Relaxed crystal structures

Ti4Ga5Sn (P4/m), relaxed in r2SCAN:
{"group": "P4/m", "cell": {"a": 6.361, "c": 4.015}, "sites": [["Ti", "4j", 0.1892, 0.3663, 0], ["Ga", "1a", 0, 0, 0], ["Ga", "4k", 0.0955, 0.6861, 0.5], ["Sn", "1d", 0.5, 0.5, 0.5]]}

Ru2TiGa (Fm-3m), relaxed in r2SCAN:
{"group": "Fm-3m", "cell": {"a": 6.06}, "sites": [["Ti", "4a", 0, 0, 0], ["Ru", "8c", 0.25, 0.25, 0.25], ["Ga", "4b", 0.5, 0.5, 0.5]]}
